Relaxed structures from a DFT study of these cases:
- a 2-atom Rh cluster on bare β-Mo2N(001)
- a single Rh adatom on bare β-Mo2N(001)
- a 3-atom Rh cluster on bare β-Mo2N(001)
- a 4-atom Rh cluster on bare β-Mo2N(001)
- a 5-atom Rh cluster on bare β-Mo2N(001)
- a 6-atom Rh cluster on bare β-Mo2N(001)

They can include metastable forms and reference structures, such as a clean host or a free molecule. Learned potentials proposed many of the starting structures, and made any amorphous part.

A slab (Mo64N32Rh5), relaxed in RPBE with the first 48 atoms held:
101
Lattice="12.0144 0 0 0 12.0144 0 0 0 24.9" pbc="T T F"
Mo 3.004 0 2
Mo 9.011 0 2
Mo 0 3.004 2
Mo 6.007 3.004 2
Mo 3.004 6.007 2
Mo 9.011 6.007 2
Mo 0 9.011 2
Mo 6.007 9.011 2
N 4.505 1.502 2.11
N 10.513 1.502 2.11
N 1.502 4.505 2.11
N 7.509 4.505 2.11
N 4.505 7.509 2.11
N 10.513 7.509 2.11
N 1.502 10.513 2.11
N 7.509 10.513 2.11
Mo 0 0 2.221
Mo 6.007 0 2.221
Mo 3.004 3.004 2.221
Mo 9.011 3.004 2.221
Mo 0 6.007 2.221
Mo 6.007 6.007 2.221
Mo 3.004 9.011 2.221
Mo 9.011 9.011 2.221
Mo 1.502 1.502 3.975
Mo 7.509 1.502 3.975
Mo 4.505 4.505 3.975
Mo 10.513 4.505 3.975
Mo 1.502 7.509 3.975
Mo 7.509 7.509 3.975
Mo 4.505 10.513 3.975
Mo 10.513 10.513 3.975
N 3.004 0 4.085
N 9.011 0 4.085
N 0 3.004 4.085
N 6.007 3.004 4.085
N 3.004 6.007 4.085
N 9.011 6.007 4.085
N 0 9.011 4.085
N 6.007 9.011 4.085
Mo 4.505 1.502 4.196
Mo 10.513 1.502 4.196
Mo 1.502 4.505 4.196
Mo 7.509 4.505 4.196
Mo 4.505 7.509 4.196
Mo 10.513 7.509 4.196
Mo 1.502 10.513 4.196
Mo 7.509 10.513 4.196
Mo 9.03 9.005 5.981
N 1.496 1.498 6.117
N 7.509 1.506 6.114
N 4.506 4.513 6.119
N 10.514 4.5 6.14
N 1.507 7.502 6.113
N 4.5 10.519 6.112
N 10.518 10.505 6.144
Mo 5.97 0.039 6.169
Mo 2.994 3.01 6.221
Mo 0.018 5.963 6.231
N 7.512 7.519 6.16
Mo 2.998 0.011 6.349
Mo 9.081 0.067 6.299
Mo 0.023 3.011 6.338
Mo 5.963 2.971 6.331
Mo 9.007 3.001 6.265
Mo 2.979 5.986 6.337
Mo 6.005 6.022 6.263
Mo 9.003 5.995 6.303
Mo 3.017 9.027 6.256
Mo 5.932 8.953 6.286
Mo 0.062 9.055 6.322
Mo 12.002 12.007 6.264
N 9.057 8.97 8.024
Mo 1.504 1.518 8.119
Mo 4.498 1.519 8.053
Mo 10.462 1.462 8.145
Mo 1.505 4.496 8.064
Mo 4.492 4.477 8.121
Mo 7.589 4.572 8.149
Mo 1.473 7.513 8.115
Mo 10.482 7.451 8.114
Mo 4.548 7.564 8.139
Mo 1.497 10.495 8.075
Mo 7.597 1.412 8.173
Mo 10.463 4.62 8.18
Mo 7.384 7.398 8.229
Mo 4.588 10.408 8.181
Mo 7.495 10.506 8.224
Mo 10.538 10.645 8.204
N 5.925 0.073 8.325
N 9.031 3.002 8.44
N 0.075 0.036 8.5
N 2.982 3.009 8.484
N 5.916 5.921 8.485
N 0.074 5.974 8.466
N 2.957 9.003 8.459
Rh 9.037 6.223 9.88
Rh 6.191 9.204 9.891
Rh 8.798 11.787 9.921
Rh 8.963 9.073 10.033
Rh 7.585 10.374 11.667

A slab (Mo64N32Rh6), relaxed in PBEsol with the first 48 atoms held:
102
Lattice="12.0144 0 0 0 12.0144 0 0 0 24.9" pbc="T T F"
Mo 3.004 0 2
Mo 9.011 0 2
Mo 0 3.004 2
Mo 6.007 3.004 2
Mo 3.004 6.007 2
Mo 9.011 6.007 2
Mo 0 9.011 2
Mo 6.007 9.011 2
N 4.505 1.502 2.11
N 10.513 1.502 2.11
N 1.502 4.505 2.11
N 7.509 4.505 2.11
N 4.505 7.509 2.11
N 10.513 7.509 2.11
N 1.502 10.513 2.11
N 7.509 10.513 2.11
Mo 0 0 2.221
Mo 6.007 0 2.221
Mo 3.004 3.004 2.221
Mo 9.011 3.004 2.221
Mo 0 6.007 2.221
Mo 6.007 6.007 2.221
Mo 3.004 9.011 2.221
Mo 9.011 9.011 2.221
Mo 1.502 1.502 3.975
Mo 7.509 1.502 3.975
Mo 4.505 4.505 3.975
Mo 10.513 4.505 3.975
Mo 1.502 7.509 3.975
Mo 7.509 7.509 3.975
Mo 4.505 10.513 3.975
Mo 10.513 10.513 3.975
N 3.004 0 4.085
N 9.011 0 4.085
N 0 3.004 4.085
N 6.007 3.004 4.085
N 3.004 6.007 4.085
N 9.011 6.007 4.085
N 0 9.011 4.085
N 6.007 9.011 4.085
Mo 4.505 1.502 4.196
Mo 10.513 1.502 4.196
Mo 1.502 4.505 4.196
Mo 7.509 4.505 4.196
Mo 4.505 7.509 4.196
Mo 10.513 7.509 4.196
Mo 1.502 10.513 4.196
Mo 7.509 10.513 4.196
Mo 6.033 5.978 5.912
N 1.495 1.51 6.043
N 10.505 10.52 6.043
Mo 12.001 0.013 6.127
N 7.51 1.498 6.063
Mo 9.051 2.962 6.142
N 4.503 4.514 6.081
N 10.517 4.504 6.062
N 1.499 7.535 6.069
N 7.502 7.511 6.078
N 4.481 10.516 6.069
Mo 9.039 0.034 6.244
Mo 5.956 2.943 6.208
Mo 3.002 3.008 6.154
Mo 11.98 2.975 6.244
Mo 0.004 6.021 6.161
Mo 2.949 5.973 6.214
Mo 9.072 6.059 6.207
Mo 2.974 9.042 6.16
Mo 9.006 9.011 6.154
Mo 0.014 9.054 6.248
Mo 6.04 9.065 6.209
Mo 2.961 12 6.248
Mo 5.994 12.009 6.162
N 6.003 6.027 7.936
Mo 1.48 1.496 8.009
Mo 4.57 1.544 8.023
Mo 10.504 1.511 7.952
Mo 1.528 4.551 8.038
Mo 10.464 7.444 8.023
Mo 4.543 7.501 7.956
Mo 7.458 10.478 8.038
Mo 10.517 10.535 8.009
Mo 1.452 10.563 7.958
Mo 7.434 1.608 8.06
Mo 4.407 4.362 8.12
Mo 7.538 4.488 8.067
Mo 10.405 4.58 8.059
Mo 1.542 7.417 8.079
Mo 7.637 7.612 8.117
Mo 4.599 10.468 8.08
N 6.026 0.024 8.295
N 11.972 0.042 8.32
N 2.926 2.912 8.305
N 9.062 2.952 8.293
N 11.989 5.989 8.294
N 9.101 9.089 8.306
N 2.841 9.175 8.282
Rh 3.118 5.948 9.606
Rh 6.066 8.897 9.637
Rh 6.045 3.274 9.671
Rh 8.738 5.976 9.677
Rh 5.902 6.099 9.88
Rh 3.515 8.486 9.999

A slab (Mo64N32Rh6), relaxed in PBEsol with the first 48 atoms held:
102
Lattice="12.0144 0 0 0 12.0144 0 0 0 24.9" pbc="T T F"
Mo 3.004 0 2
Mo 9.011 0 2
Mo 0 3.004 2
Mo 6.007 3.004 2
Mo 3.004 6.007 2
Mo 9.011 6.007 2
Mo 0 9.011 2
Mo 6.007 9.011 2
N 4.505 1.502 2.11
N 10.513 1.502 2.11
N 1.502 4.505 2.11
N 7.509 4.505 2.11
N 4.505 7.509 2.11
N 10.513 7.509 2.11
N 1.502 10.513 2.11
N 7.509 10.513 2.11
Mo 0 0 2.221
Mo 6.007 0 2.221
Mo 3.004 3.004 2.221
Mo 9.011 3.004 2.221
Mo 0 6.007 2.221
Mo 6.007 6.007 2.221
Mo 3.004 9.011 2.221
Mo 9.011 9.011 2.221
Mo 1.502 1.502 3.975
Mo 7.509 1.502 3.975
Mo 4.505 4.505 3.975
Mo 10.513 4.505 3.975
Mo 1.502 7.509 3.975
Mo 7.509 7.509 3.975
Mo 4.505 10.513 3.975
Mo 10.513 10.513 3.975
N 3.004 0 4.085
N 9.011 0 4.085
N 0 3.004 4.085
N 6.007 3.004 4.085
N 3.004 6.007 4.085
N 9.011 6.007 4.085
N 0 9.011 4.085
N 6.007 9.011 4.085
Mo 4.505 1.502 4.196
Mo 10.513 1.502 4.196
Mo 1.502 4.505 4.196
Mo 7.509 4.505 4.196
Mo 4.505 7.509 4.196
Mo 10.513 7.509 4.196
Mo 1.502 10.513 4.196
Mo 7.509 10.513 4.196
Mo 11.971 12.005 5.93
N 4.525 4.494 6.046
N 7.521 7.504 6.046
N 1.512 1.51 6.064
N 7.502 1.503 6.056
Mo 8.969 3.031 6.125
N 10.507 4.505 6.064
Mo 6.03 5.987 6.12
N 1.541 7.485 6.059
N 4.511 10.496 6.068
N 10.538 10.493 6.131
Mo 5.991 0.008 6.163
Mo 3.068 0.052 6.186
Mo 0.046 3.044 6.193
Mo 3.006 3.009 6.17
Mo 6.051 3.039 6.244
Mo 3.068 6.016 6.243
Mo 8.983 5.97 6.249
Mo 11.994 6.003 6.165
Mo 3.002 9.021 6.152
Mo 5.987 8.966 6.238
Mo 9.034 8.987 6.166
Mo 8.966 11.99 6.21
Mo 11.991 8.893 6.288
N 0.154 0.156 7.926
Mo 4.559 7.447 7.946
Mo 4.444 1.428 8.031
Mo 1.447 4.442 8.013
Mo 4.553 4.519 8.011
Mo 7.527 4.488 7.95
Mo 7.472 7.479 8.011
Mo 10.509 7.456 8.043
Mo 7.457 10.558 8.009
Mo 1.644 10.801 8.022
Mo 7.609 1.435 8.065
Mo 1.66 1.649 8.094
Mo 10.544 1.569 8.083
Mo 10.611 4.358 8.062
Mo 1.464 7.343 8.07
Mo 4.49 10.617 8.064
N 3.196 8.852 8.208
Mo 10.109 10.475 8.179
N 6.025 0.044 8.314
N 8.961 3.046 8.283
N 3.126 3.13 8.338
N 11.973 5.942 8.332
N 6.056 5.956 8.337
N 8.866 8.908 8.329
Rh 0.003 9.2 9.109
Rh 9.123 0.094 9.7
Rh 12.011 2.723 9.718
Rh 2.853 0.01 9.772
Rh 11.86 11.843 9.809
Rh 2.448 9.296 9.919

A slab (Mo64N32Rh6), relaxed in PBEsol with the first 48 atoms held:
102
Lattice="12.0144 0 0 0 12.0144 0 0 0 24.9" pbc="T T F"
Mo 3.004 0 2
Mo 9.011 0 2
Mo 0 3.004 2
Mo 6.007 3.004 2
Mo 3.004 6.007 2
Mo 9.011 6.007 2
Mo 0 9.011 2
Mo 6.007 9.011 2
N 4.505 1.502 2.11
N 10.513 1.502 2.11
N 1.502 4.505 2.11
N 7.509 4.505 2.11
N 4.505 7.509 2.11
N 10.513 7.509 2.11
N 1.502 10.513 2.11
N 7.509 10.513 2.11
Mo 0 0 2.221
Mo 6.007 0 2.221
Mo 3.004 3.004 2.221
Mo 9.011 3.004 2.221
Mo 0 6.007 2.221
Mo 6.007 6.007 2.221
Mo 3.004 9.011 2.221
Mo 9.011 9.011 2.221
Mo 1.502 1.502 3.975
Mo 7.509 1.502 3.975
Mo 4.505 4.505 3.975
Mo 10.513 4.505 3.975
Mo 1.502 7.509 3.975
Mo 7.509 7.509 3.975
Mo 4.505 10.513 3.975
Mo 10.513 10.513 3.975
N 3.004 0 4.085
N 9.011 0 4.085
N 0 3.004 4.085
N 6.007 3.004 4.085
N 3.004 6.007 4.085
N 9.011 6.007 4.085
N 0 9.011 4.085
N 6.007 9.011 4.085
Mo 4.505 1.502 4.196
Mo 10.513 1.502 4.196
Mo 1.502 4.505 4.196
Mo 7.509 4.505 4.196
Mo 4.505 7.509 4.196
Mo 10.513 7.509 4.196
Mo 1.502 10.513 4.196
Mo 7.509 10.513 4.196
N 1.506 1.521 6.048
N 10.5 4.51 6.046
N 7.513 7.497 6.045
N 4.524 10.517 6.048
Mo 12.009 0.012 6.089
N 7.509 1.509 6.064
Mo 8.967 3.013 6.132
N 4.513 4.505 6.064
Mo 6.017 5.963 6.132
N 1.502 7.521 6.128
Mo 3.015 9.007 6.092
N 10.524 10.513 6.128
Mo 6.013 0.014 6.154
Mo 9.015 0.009 6.226
Mo 3.069 0.065 6.191
Mo 0.022 3.019 6.211
Mo 3.018 3.01 6.155
Mo 6.045 3.042 6.244
Mo 3.013 6.011 6.226
Mo 11.982 6.011 6.163
Mo 11.93 8.926 6.198
Mo 6.023 9.033 6.211
Mo 9.015 8.978 6.163
Mo 8.966 5.962 6.251
Mo 7.501 4.497 7.945
Mo 4.461 1.457 8.014
Mo 10.486 1.527 7.978
Mo 10.528 4.389 8.007
Mo 1.557 4.468 7.995
Mo 10.434 7.43 8.008
Mo 4.532 7.481 7.978
Mo 7.394 7.523 8.007
Mo 7.471 10.567 7.994
Mo 1.69 10.703 7.991
N 0.056 0.205 8.148
Mo 1.665 1.53 8.052
Mo 7.608 1.461 8.064
Mo 4.465 4.603 8.064
Mo 4.533 10.675 8.052
Mo 1.434 7.116 8.175
N 3.212 9.063 8.15
Mo 10.119 10.445 8.175
N 6.055 0.079 8.307
N 8.964 3.039 8.314
N 3.083 3.052 8.308
N 11.905 5.84 8.331
N 6.043 5.959 8.315
N 8.844 8.901 8.331
Rh 0.028 9.039 8.947
Rh 9.246 0.074 9.705
Rh 3.078 6.244 9.705
Rh 2.863 11.874 9.766
Rh 2.419 8.978 9.902
Rh 11.978 11.431 9.902

A slab (Mo64N32Rh6), relaxed in PBEsol with the first 48 atoms held:
102
Lattice="12.0144 0 0 0 12.0144 0 0 0 24.9" pbc="T T F"
Mo 3.004 0 2
Mo 9.011 0 2
Mo 0 3.004 2
Mo 6.007 3.004 2
Mo 3.004 6.007 2
Mo 9.011 6.007 2
Mo 0 9.011 2
Mo 6.007 9.011 2
N 4.505 1.502 2.11
N 10.513 1.502 2.11
N 1.502 4.505 2.11
N 7.509 4.505 2.11
N 4.505 7.509 2.11
N 10.513 7.509 2.11
N 1.502 10.513 2.11
N 7.509 10.513 2.11
Mo 0 0 2.221
Mo 6.007 0 2.221
Mo 3.004 3.004 2.221
Mo 9.011 3.004 2.221
Mo 0 6.007 2.221
Mo 6.007 6.007 2.221
Mo 3.004 9.011 2.221
Mo 9.011 9.011 2.221
Mo 1.502 1.502 3.975
Mo 7.509 1.502 3.975
Mo 4.505 4.505 3.975
Mo 10.513 4.505 3.975
Mo 1.502 7.509 3.975
Mo 7.509 7.509 3.975
Mo 4.505 10.513 3.975
Mo 10.513 10.513 3.975
N 3.004 0 4.085
N 9.011 0 4.085
N 0 3.004 4.085
N 6.007 3.004 4.085
N 3.004 6.007 4.085
N 9.011 6.007 4.085
N 0 9.011 4.085
N 6.007 9.011 4.085
Mo 4.505 1.502 4.196
Mo 10.513 1.502 4.196
Mo 1.502 4.505 4.196
Mo 7.509 4.505 4.196
Mo 4.505 7.509 4.196
Mo 10.513 7.509 4.196
Mo 1.502 10.513 4.196
Mo 7.509 10.513 4.196
Mo 6 6.013 5.939
N 1.501 1.503 6.047
N 10.512 10.513 6.047
Mo 12.013 0.002 6.12
N 7.516 1.495 6.05
Mo 9.057 2.958 6.099
N 4.504 4.504 6.088
N 10.52 4.499 6.05
N 1.496 7.519 6.066
N 7.511 7.511 6.087
Mo 2.948 9.066 6.149
N 4.495 10.519 6.066
Mo 6.009 0.001 6.154
Mo 9.048 0.027 6.248
Mo 5.941 2.927 6.214
Mo 3.008 2.999 6.169
Mo 11.987 2.967 6.248
Mo -0.001 6.005 6.154
Mo 2.941 5.95 6.209
Mo 9.088 6.073 6.213
Mo 9.015 9.006 6.169
Mo 6.064 9.074 6.208
Mo 0.012 9.041 6.252
Mo 2.974 12.003 6.253
Mo 10.52 1.495 7.94
N 5.949 6.074 7.926
Mo 1.486 10.529 7.947
Mo 1.479 1.492 8.012
Mo 4.558 1.525 8.027
Mo 7.537 4.483 8.005
Mo 1.541 4.583 8.026
Mo 10.487 7.456 8.026
Mo 4.465 7.554 8.04
Mo 7.431 10.47 8.026
Mo 10.522 10.535 8.012
Mo 7.427 1.588 8.06
Mo 4.365 4.361 8.111
Mo 10.426 4.588 8.061
Mo 1.615 7.45 8.065
Mo 7.652 7.646 8.109
Mo 4.565 10.399 8.065
N 9.079 2.935 8.212
N 12.012 0.003 8.317
N 2.914 2.916 8.337
N 0.001 6.017 8.277
N 2.917 9.098 8.308
N 9.098 9.101 8.337
N 5.998 12.013 8.277
Rh 3.252 6.042 9.645
Rh 5.973 8.761 9.648
Rh 6.201 3.28 9.666
Rh 8.733 5.81 9.672
Rh 6.005 6.003 9.874
Rh 7.38 4.628 11.371

A slab (Mo64N32Rh6, net moment 0.1 μB), relaxed in r2SCAN+rVV10 with the first 48 atoms held:
102
Lattice="12.0144 0 0 0 12.0144 0 0 0 24.9" pbc="T T F"
Mo 3.004 0 2
Mo 9.011 0 2
Mo 0 3.004 2
Mo 6.007 3.004 2
Mo 3.004 6.007 2
Mo 9.011 6.007 2
Mo 0 9.011 2
Mo 6.007 9.011 2
N 4.505 1.502 2.11
N 10.513 1.502 2.11
N 1.502 4.505 2.11
N 7.509 4.505 2.11
N 4.505 7.509 2.11
N 10.513 7.509 2.11
N 1.502 10.513 2.11
N 7.509 10.513 2.11
Mo 0 0 2.221
Mo 6.007 0 2.221
Mo 3.004 3.004 2.221
Mo 9.011 3.004 2.221
Mo 0 6.007 2.221
Mo 6.007 6.007 2.221
Mo 3.004 9.011 2.221
Mo 9.011 9.011 2.221
Mo 1.502 1.502 3.975
Mo 7.509 1.502 3.975
Mo 4.505 4.505 3.975
Mo 10.513 4.505 3.975
Mo 1.502 7.509 3.975
Mo 7.509 7.509 3.975
Mo 4.505 10.513 3.975
Mo 10.513 10.513 3.975
N 3.004 0 4.085
N 9.011 0 4.085
N 0 3.004 4.085
N 6.007 3.004 4.085
N 3.004 6.007 4.085
N 9.011 6.007 4.085
N 0 9.011 4.085
N 6.007 9.011 4.085
Mo 4.505 1.502 4.196
Mo 10.513 1.502 4.196
Mo 1.502 4.505 4.196
Mo 7.509 4.505 4.196
Mo 4.505 7.509 4.196
Mo 10.513 7.509 4.196
Mo 1.502 10.513 4.196
Mo 7.509 10.513 4.196
Mo 11.975 11.999 5.932
N 1.506 1.502 6.078
N 7.5 1.507 6.069
Mo 8.965 3.034 6.141
N 4.516 4.49 6.062
N 10.506 4.505 6.079
Mo 6.021 5.995 6.136
N 1.543 7.491 6.072
N 7.522 7.509 6.06
Mo 2.998 9.03 6.116
N 4.515 10.501 6.072
Mo 3.066 0.05 6.213
Mo 5.987 0.016 6.177
Mo 0.043 3.04 6.219
Mo 3 3.004 6.191
Mo 11.99 6 6.174
Mo 9.038 8.997 6.186
N 10.548 10.494 6.154
Mo 8.968 11.994 6.242
Mo 6.053 3.051 6.279
Mo 3.07 6.026 6.276
Mo 8.969 5.966 6.282
Mo 11.981 8.878 6.318
Mo 5.981 8.962 6.264
N 0.166 0.142 7.954
Mo 4.442 1.435 8.043
Mo 1.445 4.437 8.027
Mo 4.551 4.535 8.04
Mo 7.526 4.493 7.973
Mo 4.529 7.473 7.964
Mo 7.452 7.486 8.036
Mo 7.456 10.562 8.029
Mo 7.63 1.431 8.098
Mo 10.573 1.561 8.108
Mo 1.67 1.663 8.116
Mo 10.615 4.338 8.091
Mo 1.427 7.34 8.097
Mo 10.497 7.46 8.059
Mo 4.501 10.64 8.08
Mo 1.662 10.79 8.079
N 3.183 8.92 8.186
Mo 10.084 10.488 8.214
N 6.036 0.061 8.347
N 8.957 3.048 8.324
N 3.136 3.145 8.389
N 11.96 5.936 8.368
N 6.042 5.971 8.383
N 8.853 8.901 8.376
Rh 12.008 9.202 9.143
Rh 9.093 0.112 9.762
Rh 0.004 2.724 9.776
Rh 2.858 12.004 9.819
Rh 11.838 11.833 9.851
Rh 2.455 9.187 9.957

A slab (Mo64N32Rh6), relaxed in RPBE with the first 48 atoms held:
102
Lattice="12.0144 0 0 0 12.0144 0 0 0 24.9" pbc="T T F"
Mo 3.004 0 2
Mo 9.011 0 2
Mo 0 3.004 2
Mo 6.007 3.004 2
Mo 3.004 6.007 2
Mo 9.011 6.007 2
Mo 0 9.011 2
Mo 6.007 9.011 2
N 4.505 1.502 2.11
N 10.513 1.502 2.11
N 1.502 4.505 2.11
N 7.509 4.505 2.11
N 4.505 7.509 2.11
N 10.513 7.509 2.11
N 1.502 10.513 2.11
N 7.509 10.513 2.11
Mo 0 0 2.221
Mo 6.007 0 2.221
Mo 3.004 3.004 2.221
Mo 9.011 3.004 2.221
Mo 0 6.007 2.221
Mo 6.007 6.007 2.221
Mo 3.004 9.011 2.221
Mo 9.011 9.011 2.221
Mo 1.502 1.502 3.975
Mo 7.509 1.502 3.975
Mo 4.505 4.505 3.975
Mo 10.513 4.505 3.975
Mo 1.502 7.509 3.975
Mo 7.509 7.509 3.975
Mo 4.505 10.513 3.975
Mo 10.513 10.513 3.975
N 3.004 0 4.085
N 9.011 0 4.085
N 0 3.004 4.085
N 6.007 3.004 4.085
N 3.004 6.007 4.085
N 9.011 6.007 4.085
N 0 9.011 4.085
N 6.007 9.011 4.085
Mo 4.505 1.502 4.196
Mo 10.513 1.502 4.196
Mo 1.502 4.505 4.196
Mo 7.509 4.505 4.196
Mo 4.505 7.509 4.196
Mo 10.513 7.509 4.196
Mo 1.502 10.513 4.196
Mo 7.509 10.513 4.196
Mo 11.994 12.001 5.989
N 1.501 1.5 6.134
N 7.503 1.505 6.124
N 4.512 4.493 6.106
N 10.508 4.507 6.127
N 1.525 7.497 6.118
N 7.518 7.511 6.106
N 4.511 10.503 6.118
Mo 8.977 3.03 6.227
Mo 6.014 6.002 6.204
Mo 3.006 9.015 6.197
N 10.537 10.5 6.179
Mo 3.042 0.023 6.277
Mo 5.99 0.008 6.258
Mo 0.037 3.046 6.272
Mo 2.993 2.999 6.256
Mo 6.046 3.042 6.323
Mo 3.064 6.027 6.325
Mo 8.977 5.977 6.324
Mo 12.001 6.01 6.253
Mo 5.981 8.967 6.316
Mo 9.033 9.01 6.256
Mo 8.962 11.991 6.281
Mo 11.98 8.925 6.356
N 0.066 0.074 8.055
Mo 4.433 1.431 8.145
Mo 1.435 4.433 8.125
Mo 4.539 4.524 8.107
Mo 7.513 4.502 8.06
Mo 4.529 7.475 8.06
Mo 7.476 7.498 8.106
Mo 7.513 10.576 8.125
Mo 7.628 1.438 8.171
Mo 10.556 1.546 8.204
Mo 1.615 1.62 8.214
Mo 10.594 4.376 8.166
Mo 1.434 7.44 8.166
Mo 10.526 7.506 8.159
Mo 4.482 10.615 8.163
Mo 1.635 10.737 8.206
N 3.144 8.913 8.344
Mo 10.222 10.5 8.266
N 8.95 3.067 8.441
N 6.031 0.043 8.453
N 3.105 3.113 8.473
N 6.036 5.982 8.482
N 11.984 5.964 8.459
N 8.89 8.934 8.472
Rh 12.002 9.153 9.516
Rh 9.136 0.07 9.902
Rh 12.012 2.807 9.914
Rh 2.916 0.031 9.962
Rh 11.982 11.905 10.049
Rh 2.542 9.264 10.18

A slab (Mo64N32Rh6, net moment 4.4 μB), relaxed in r2SCAN+rVV10 with the first 48 atoms held:
102
Lattice="12.0144 0 0 0 12.0144 0 0 0 24.9" pbc="T T F"
Mo 3.004 0 2
Mo 9.011 0 2
Mo 0 3.004 2
Mo 6.007 3.004 2
Mo 3.004 6.007 2
Mo 9.011 6.007 2
Mo 0 9.011 2
Mo 6.007 9.011 2
N 4.505 1.502 2.11
N 10.513 1.502 2.11
N 1.502 4.505 2.11
N 7.509 4.505 2.11
N 4.505 7.509 2.11
N 10.513 7.509 2.11
N 1.502 10.513 2.11
N 7.509 10.513 2.11
Mo 0 0 2.221
Mo 6.007 0 2.221
Mo 3.004 3.004 2.221
Mo 9.011 3.004 2.221
Mo 0 6.007 2.221
Mo 6.007 6.007 2.221
Mo 3.004 9.011 2.221
Mo 9.011 9.011 2.221
Mo 1.502 1.502 3.975
Mo 7.509 1.502 3.975
Mo 4.505 4.505 3.975
Mo 10.513 4.505 3.975
Mo 1.502 7.509 3.975
Mo 7.509 7.509 3.975
Mo 4.505 10.513 3.975
Mo 10.513 10.513 3.975
N 3.004 0 4.085
N 9.011 0 4.085
N 0 3.004 4.085
N 6.007 3.004 4.085
N 3.004 6.007 4.085
N 9.011 6.007 4.085
N 0 9.011 4.085
N 6.007 9.011 4.085
Mo 4.505 1.502 4.196
Mo 10.513 1.502 4.196
Mo 1.502 4.505 4.196
Mo 7.509 4.505 4.196
Mo 4.505 7.509 4.196
Mo 10.513 7.509 4.196
Mo 1.502 10.513 4.196
Mo 7.509 10.513 4.196
Mo 6.009 6.007 5.924
Mo -0.001 0.002 6.134
N 1.504 1.504 6.062
N 7.516 1.496 6.062
Mo 9.059 2.955 6.108
N 4.51 4.505 6.102
N 10.517 4.495 6.062
N 1.497 7.514 6.086
N 7.508 7.503 6.101
N 4.499 10.516 6.084
N 10.507 10.508 6.063
Mo 6.015 0.001 6.161
Mo 5.929 2.919 6.242
Mo 3.011 3.004 6.186
Mo 2.926 5.934 6.236
Mo 12.013 6 6.161
Mo 9.096 6.086 6.243
Mo 9.009 9.003 6.187
Mo 2.946 9.069 6.179
Mo 6.078 9.087 6.235
Mo 9.053 0.03 6.279
Mo 11.985 2.962 6.281
Mo 0.018 9.048 6.285
Mo 2.969 11.998 6.285
N 5.965 6.048 7.94
Mo 1.47 1.488 8.039
Mo 4.556 1.527 8.048
Mo 10.514 1.5 7.964
Mo 7.514 4.496 8.028
Mo 1.549 4.59 8.045
Mo 4.475 7.535 8.008
Mo 10.488 7.461 8.048
Mo 1.487 10.526 7.969
Mo 7.428 10.466 8.047
Mo 10.525 10.547 8.04
Mo 7.411 1.595 8.09
Mo 4.344 4.362 8.133
Mo 10.421 4.604 8.089
Mo 1.644 7.448 8.099
Mo 7.651 7.671 8.131
Mo 4.564 10.372 8.098
N 9.08 2.936 8.233
N 0.007 6.022 8.303
N 5.994 12.008 8.303
N 12.011 0.004 8.366
N 2.895 2.905 8.382
N 2.918 9.097 8.36
N 9.11 9.12 8.383
Rh 6.204 3.266 9.705
Rh 8.749 5.813 9.698
Rh 3.296 6.086 9.731
Rh 5.93 8.727 9.722
Rh 5.996 6.02 9.952
Rh 7.389 4.631 11.408

A slab (Mo64N32Rh6), relaxed in RPBE with the first 48 atoms held:
102
Lattice="12.0144 0 0 0 12.0144 0 0 0 24.9" pbc="T T F"
Mo 3.004 0 2
Mo 9.011 0 2
Mo 0 3.004 2
Mo 6.007 3.004 2
Mo 3.004 6.007 2
Mo 9.011 6.007 2
Mo 0 9.011 2
Mo 6.007 9.011 2
N 4.505 1.502 2.11
N 10.513 1.502 2.11
N 1.502 4.505 2.11
N 7.509 4.505 2.11
N 4.505 7.509 2.11
N 10.513 7.509 2.11
N 1.502 10.513 2.11
N 7.509 10.513 2.11
Mo 0 0 2.221
Mo 6.007 0 2.221
Mo 3.004 3.004 2.221
Mo 9.011 3.004 2.221
Mo 0 6.007 2.221
Mo 6.007 6.007 2.221
Mo 3.004 9.011 2.221
Mo 9.011 9.011 2.221
Mo 1.502 1.502 3.975
Mo 7.509 1.502 3.975
Mo 4.505 4.505 3.975
Mo 10.513 4.505 3.975
Mo 1.502 7.509 3.975
Mo 7.509 7.509 3.975
Mo 4.505 10.513 3.975
Mo 10.513 10.513 3.975
N 3.004 0 4.085
N 9.011 0 4.085
N 0 3.004 4.085
N 6.007 3.004 4.085
N 3.004 6.007 4.085
N 9.011 6.007 4.085
N 0 9.011 4.085
N 6.007 9.011 4.085
Mo 4.505 1.502 4.196
Mo 10.513 1.502 4.196
Mo 1.502 4.505 4.196
Mo 7.509 4.505 4.196
Mo 4.505 7.509 4.196
Mo 10.513 7.509 4.196
Mo 1.502 10.513 4.196
Mo 7.509 10.513 4.196
Mo 6.001 6.013 6.002
N 1.503 1.508 6.11
N 7.512 1.498 6.112
N 4.507 4.508 6.149
N 10.517 4.503 6.113
N 1.498 7.515 6.134
N 7.507 7.508 6.147
N 4.5 10.517 6.134
N 10.507 10.511 6.11
Mo 12.012 0.003 6.204
Mo 9.042 2.973 6.18
Mo 2.962 9.053 6.238
Mo 6.011 0.003 6.259
Mo 9.048 0.031 6.326
Mo 5.95 2.933 6.287
Mo 3.014 3.008 6.255
Mo 11.984 2.967 6.327
Mo 2.944 5.959 6.284
Mo 12.012 6.003 6.259
Mo 9.081 6.064 6.286
Mo 0.013 9.042 6.33
Mo 9.006 9 6.255
Mo 6.055 9.07 6.283
Mo 2.973 12.001 6.33
N 5.956 6.063 8.036
Mo 1.476 1.492 8.11
Mo 4.556 1.538 8.14
Mo 10.519 1.496 8.053
Mo 1.56 4.585 8.144
Mo 10.475 7.458 8.14
Mo 1.486 10.529 8.059
Mo 7.429 10.453 8.144
Mo 10.523 10.539 8.11
Mo 7.42 1.591 8.171
Mo 4.384 4.385 8.215
Mo 7.52 4.498 8.206
Mo 10.424 4.595 8.171
Mo 1.616 7.452 8.175
Mo 4.484 7.534 8.195
Mo 7.628 7.628 8.213
Mo 4.562 10.398 8.175
N 9.079 2.935 8.344
N 0.002 6.018 8.435
N 5.997 12.012 8.435
N 12.012 0.003 8.477
N 2.916 2.918 8.478
N 2.914 9.1 8.453
N 9.097 9.099 8.478
Rh 6.203 3.231 9.898
Rh 8.783 5.809 9.901
Rh 3.198 6.04 9.872
Rh 5.975 8.815 9.874
Rh 6.029 5.981 10.054
Rh 7.376 4.634 11.662
